Relaxed surfaces of Y2BeB2O7 (P-421m)

Miller indices refer to the conventional cell with roughly a = 7.0 Å, c = 4.6 Å. A slab's termination, or an adsorbate's site, needn't be the most stable one. Unless it was free, the lattice is the bulk crystal's, which may come from another functional.

A (101) slab (12 B, 6 Be, 42 O and 12 Y atoms), relaxed in r2SCAN:
72
Lattice="7.1004 0 0 0 8.4609 0 0 0 27.4815" pbc="T T F"
O 6.927 5.9 7.612
B 0.833 5.072 8.008
O 2.102 5.563 8.041
O 1.364 1.478 8.463
Y 1.076 7.64 8.454
O 0.49 3.992 8.862
Be 0.314 2.466 9.089
O 6.188 8.055 9.308
O 2.942 0.07 9.441
B 2.373 1.309 9.417
O 4.45 4.023 9.55
Y 5.786 5.684 9.583
Y 2.477 4.693 10.129
O 6.56 1.886 10.231
B 6.136 0.418 10.449
O 2.533 2.262 10.399
O 1.041 6.501 10.414
O 4.083 6.432 10.82
Be 3.584 7.974 10.87
O 4.865 0.461 11.242
Y 4.766 2.748 11.345
O 0.053 8.439 11.487
B 1.02 7.303 11.613
O 5.859 5.019 11.732
O 2.311 8.017 11.935
B 4.548 5.684 12.041
O 3.591 4.556 12.151
Y 1.201 1.796 12.262
O 1.309 4.051 12.327
Be 0.034 5.017 12.772
O 0.574 6.577 12.845
O 6.141 2.222 13.148
B 2.598 4.034 13.116
O 4.541 6.477 13.241
O 3.016 2.596 13.272
Y 5.927 8.271 13.42
Y 2.377 7.22 14.061
O 0.991 0.553 14.24
O 6.567 4.433 14.21
O 2.591 4.807 14.334
B 6.148 2.996 14.366
O 4.125 0.452 14.637
Be 3.584 2.012 14.709
O 4.859 2.978 15.155
Y 4.751 5.233 15.219
O 0.041 2.473 15.33
B 0.998 1.345 15.44
O 5.861 7.473 15.546
O 2.309 2.011 15.75
B 4.57 8.187 15.869
O 3.603 7.051 15.995
Y 1.216 4.281 16.137
O 1.315 6.568 16.24
Be 0.034 7.517 16.612
O 0.532 0.598 16.661
B 2.586 6.611 17.032
O 4.591 0.528 17.067
O 6.084 4.767 17.082
O 3.009 5.143 17.25
Y 6.027 2.336 17.353
Y 2.235 1.346 17.899
O 0.899 3.006 17.932
O 6.493 6.96 18.041
B 5.923 5.721 18.064
O 2.638 7.435 18.174
Be 3.864 4.563 18.393
O 4.04 3.037 18.619
O 4.914 5.551 19.018
Y 4.626 7.85 19.027
O 5.653 1.466 19.44
B 4.383 1.958 19.473
O 3.377 1.129 19.87

A (201) slab (16 B, 8 Be, 56 O and 16 Y atoms), relaxed in r2SCAN:
96
Lattice="7.1004 0 0 0 11.6231 0 0 0 26.7284" pbc="T T F"
O 6.004 1.059 7.758
O 6.541 3.542 7.99
O 5.803 6.9 8.275
B 6.115 2.219 8.465
O 3.512 6.702 8.484
B 4.628 7.558 8.515
Y 4.888 4.785 8.713
Y 6.135 10.715 8.718
O 0.449 8.907 8.817
O 4.485 8.865 8.913
O 1.228 6.23 9.15
Be 0.044 7.395 9.124
O 4.704 2.593 9.288
O 1.038 11.521 9.355
Be 3.682 1.474 9.544
Y 1.068 4.067 9.637
Y 2.267 9.724 9.559
O 4.138 11.61 9.628
O 7.044 2.051 9.707
B 2.552 6.477 9.65
B 0.969 1.07 10.115
O 2.261 1.892 10.096
O 3.07 5.135 10.249
O 6.131 4.8 10.495
O 2.643 7.591 10.6
O 6.52 7.241 10.752
O 5.827 10.559 10.988
B 4.534 11.298 11.023
B 6.108 5.961 11.363
O 3.527 10.289 11.444
Y 4.741 8.388 11.505
O 0.57 0.81 11.572
Y 5.921 2.584 11.558
O 4.509 0.837 11.899
Be 3.557 5.104 11.896
O 1.271 9.865 11.854
O 0.967 3.596 11.987
Be 0.009 10.93 11.974
O 4.806 6.167 12.069
Y 2.355 1.824 12.414
O 4.121 3.635 12.431
Y 1.197 7.678 12.397
O 7.086 5.751 12.463
B 2.566 10.12 12.565
B 0.979 4.721 12.877
O 2.272 5.485 12.88
O 3.003 8.823 13.198
O 6.123 8.43 13.288
O 2.573 11.258 13.441
O 6.553 10.865 13.53
O 5.822 2.58 13.849
B 4.53 3.344 13.851
B 6.116 9.568 14.164
Y 4.748 0.387 14.331
O 3.535 2.314 14.266
O 0.57 4.43 14.297
Y 5.905 6.24 14.315
O 1.256 1.898 14.66
O 4.517 4.468 14.742
Be 0.007 2.961 14.833
O 0.959 7.228 14.83
Be 3.56 8.758 14.755
O 4.821 9.823 14.875
Y 2.371 5.481 15.171
O 4.12 7.255 15.157
Y 1.191 11.3 15.223
O 7.077 9.399 15.285
B 2.558 2.104 15.365
B 0.984 8.39 15.706
O 2.277 9.129 15.74
O 2.97 0.823 15.977
O 6.193 0.474 16.128
O 2.581 3.265 16.233
O 6.62 2.93 16.479
O 5.811 6.173 16.632
B 4.519 6.995 16.614
O 3.494 6.014 17.022
B 6.102 1.588 17.078
Y 4.618 3.998 17.091
O 0.587 8.077 17.101
Be 0.131 6.59 17.185
Y 5.817 9.964 17.17
O 1.154 5.472 17.441
O 4.588 8.167 17.373
Be 3.594 0.67 17.605
O 4.779 1.834 17.579
O 0.935 10.823 17.815
O 3.999 10.781 17.911
Y 1.338 3.28 18.015
Y 2.585 8.973 18.01
B 1.077 0.506 18.213
O 7.063 1.363 18.244
B 2.565 5.846 18.264
O 2.252 1.165 18.454
O 2.99 4.523 18.739
O 2.453 7.006 18.97

A (301) slab (20 B, 10 Be, 70 O and 20 Y atoms), relaxed in r2SCAN:
120
Lattice="7.1004 0 0 0 15.5225 0 0 0 26.7106" pbc="T T F"
O 1.722 2.732 7.527
B 2.54 3.16 8.519
Y 1.067 1.092 8.727
Y 6.206 11.359 8.831
O 2.761 4.468 8.928
O 5.809 7.631 8.856
O 6.941 14.482 8.938
B 4.669 8.335 9.001
O 1.341 12.45 9.006
O 3.495 7.612 9.135
O 0.413 9.746 9.088
O 4.58 9.732 9.132
Be 2.778 13.22 9.055
O 6.447 4.276 9.158
O 4.122 12.507 9.264
O 6.17 1.797 9.394
O 2.965 2.11 9.36
O 2.209 14.561 9.481
Y 4.689 5.49 9.597
B 0.855 13.81 9.63
Be 0.001 8.233 9.677
Y 2.352 10.454 9.654
O 1.242 7.24 9.891
B 6.096 3.124 9.959
B 2.57 7.499 10.351
Y 1.16 5.079 10.494
O 4.827 3.461 10.727
Y 5.948 0.001 10.773
Be 3.571 2.433 10.807
B 4.517 12.505 10.77
O 5.833 11.752 10.88
O 0.959 0.96 11.121
O 0.064 3.192 11.091
O 2.673 8.799 11.098
O 0.553 13.672 11.071
O 3.07 6.353 11.157
O 6.485 8.462 11.232
O 3.531 11.548 11.33
O 6.067 5.995 11.373
O 4.508 13.77 11.389
O 4.126 1.048 11.533
O 2.3 2.952 11.713
B 0.991 2.274 11.771
O 1.277 11.2 11.836
Be 0.038 12.294 11.806
Y 2.376 14.928 11.79
Y 4.747 9.664 11.872
B 6.089 7.238 12.036
B 2.568 11.595 12.485
Y 5.924 3.996 12.808
Be 3.547 6.531 12.756
O 4.812 7.616 12.768
Y 1.199 9.131 12.829
B 4.549 1.067 12.977
O 5.832 0.26 13.062
O 1.008 5.086 13.079
O 7.097 7.276 13.135
O 2.58 12.872 13.125
O 0.519 2.233 13.202
O 6.563 12.47 13.335
O 3.012 10.456 13.376
O 4.069 5.169 13.508
O 3.546 0.126 13.575
O 4.558 2.317 13.632
O 2.282 7.142 13.648
O 6.13 10.054 13.586
B 0.999 6.335 13.734
Y 2.374 3.407 13.903
Y 4.749 13.795 13.882
O 1.262 15.309 13.942
Be 7.097 0.871 13.955
B 6.118 11.33 14.225
B 2.538 0.164 14.674
Y 1.197 13.261 14.839
B 4.541 5.129 14.939
Y 5.926 7.998 14.921
Be 3.589 10.632 14.905
O 4.827 11.725 14.874
O 5.85 4.45 14.997
O 0.576 6.354 15.178
O 2.517 1.408 15.338
O 0.958 9.155 15.322
O 7.081 11.377 15.38
O 2.935 14.464 15.479
O 6.62 1.049 15.554
O 3.614 4.211 15.62
O 4.509 6.443 15.589
O 4.103 9.253 15.64
O 6.224 14.127 15.612
O 2.283 11.173 15.83
Be 0.021 4.97 15.904
Y 2.398 7.402 15.937
B 0.967 10.421 15.941
O 1.277 3.942 15.983
Y 4.71 2.324 16.216
B 6.121 15.426 16.36
O 4.793 0.163 16.82
B 2.546 4.278 16.752
Be 3.552 14.693 17.034
Y 1.139 1.912 17.113
B 4.405 9.115 17.081
Y 5.902 12.471 17.056
O 5.759 8.364 17.229
O 2.62 5.605 17.316
O 6.515 5.293 17.351
O 0.572 10.418 17.447
O 2.896 3.127 17.552
O 1.029 13.193 17.578
O 3.964 13.179 17.622
O 7.045 15.313 17.576
Be 6.328 9.705 17.655
O 4.892 10.476 17.705
B 1.119 14.591 17.709
O 6.311 2.935 17.783
O 3.39 8.444 17.773
Y 2.655 11.567 17.88
O 2.258 15.294 17.855
Y 4.617 6.311 17.983
B 6.09 4.243 18.191
O 5.272 4.671 19.184

A (221) slab (20 B, 10 Be, 70 O and 20 Y atoms), relaxed in r2SCAN with the first 40 atoms held:
120
Lattice="10.0415 0 0 5.0208 10.4828 0 0 0 25.8483" pbc="T T F"
O 5.53 4.267 10.948
O 9.532 4.267 10.948
O 3.728 6.216 11.119
O 11.334 6.216 11.119
B 12.552 5.363 11.347
Y 4.186 2.488 11.364
Y 10.877 2.488 11.364
B 7.531 10.473 11.587
O 7.531 3.774 12.066
Y 7.531 7.256 12.057
B 6.139 4.246 12.323
B 8.923 4.246 12.323
O 1.293 0.26 12.428
O 3.728 0.26 12.428
Be 5.021 9.712 12.446
Be 10.042 9.712 12.446
Y 7.531 1.613 12.795
O 2.51 5.168 12.826
O 12.552 8.14 12.866
O 6.142 5.506 13.011
O 8.92 5.506 13.011
O 2.51 2.771 13.101
O 5.53 3.101 13.086
O 9.532 3.101 13.086
O 5.53 8.306 13.152
O 9.532 8.306 13.152
O 11.334 10.255 13.323
O 13.769 10.255 13.323
Y 4.186 6.527 13.568
Y 10.877 6.527 13.568
B 12.552 9.402 13.551
B 2.51 4.03 13.791
Y 2.51 0.813 14.261
O 7.531 7.813 14.269
B 6.139 8.285 14.527
B 8.923 8.285 14.527
Be 5.021 3.269 14.65
Be 10.042 3.269 14.65
O 3.728 4.3 14.632
O 11.334 4.3 14.632
O 12.552 6.178 7.516
Y 7.531 0.691 7.721
O 6.25 2.347 7.982
O 8.812 2.347 7.982
B 3.723 6.52 8.248
B 11.34 6.52 8.248
O 7.531 7.636 8.356
Be 5.055 1.614 8.476
Be 10.007 1.614 8.476
Y 2.51 4.054 8.487
O 7.531 10.438 8.492
O 3.967 7.792 8.575
O 11.095 7.792 8.575
O 4.346 5.407 8.733
O 10.716 5.407 8.733
O 5.453 0.146 8.801
O 9.609 0.146 8.801
O 1.34 2.145 8.823
O 3.681 2.145 8.823
O 7.531 5.243 8.778
B 2.51 1.203 9.091
Y 5.92 8.832 9.197
Y 9.142 8.832 9.197
B 7.531 6.512 9.276
Y 7.531 3.401 9.592
O 12.552 10.266 9.765
B 6.12 0.136 10.178
B 8.942 0.136 10.178
O 6.272 6.767 10.236
O 8.79 6.767 10.236
Be 5.057 5.674 10.258
Be 10.006 5.674 10.258
O 2.51 1.132 10.601
Y 12.552 8.099 10.585
O 2.51 4.086 10.652
O 6.086 1.411 10.816
O 8.976 1.411 10.816
O 7.531 9.21 10.927
O 10.607 9.474 10.912
O 14.497 9.474 10.912
Y 7.531 5.759 14.963
O 12.552 9.248 15.018
O 7.531 1.745 15.129
O 6.179 9.535 15.219
O 8.884 9.535 15.219
O 4.581 1.849 15.315
O 10.482 1.849 15.315
O 12.552 6.82 15.29
O 5.578 7.117 15.278
O 9.484 7.117 15.278
B 7.531 3.04 15.462
O 6.359 3.805 15.6
O 8.703 3.805 15.6
Y 10.82 10.446 15.856
Y 14.284 10.446 15.856
B 12.552 8.096 16.053
O 2.51 1.501 16.359
Y 2.51 4.885 16.548
B 1.094 1.839 16.703
B 3.927 1.839 16.703
O 11.306 8.383 16.766
O 13.798 8.383 16.766
Be 4.911 7.326 16.871
Be 10.152 7.326 16.871
Y 7.531 9.83 17.21
O 4.02 3.123 17.344
O 11.042 3.123 17.344
O 7.531 5.743 17.403
O 4.394 5.881 17.385
O 10.668 5.881 17.385
O 0.622 0.681 17.45
O 4.399 0.681 17.45
O 7.531 0.573 17.579
B 7.531 7.143 17.654
O 6.354 7.835 17.7
O 8.708 7.835 17.7
Y 5.644 4.351 17.755
Y 9.418 4.351 17.755
B 7.531 1.693 18.12
O 7.531 2.905 18.531
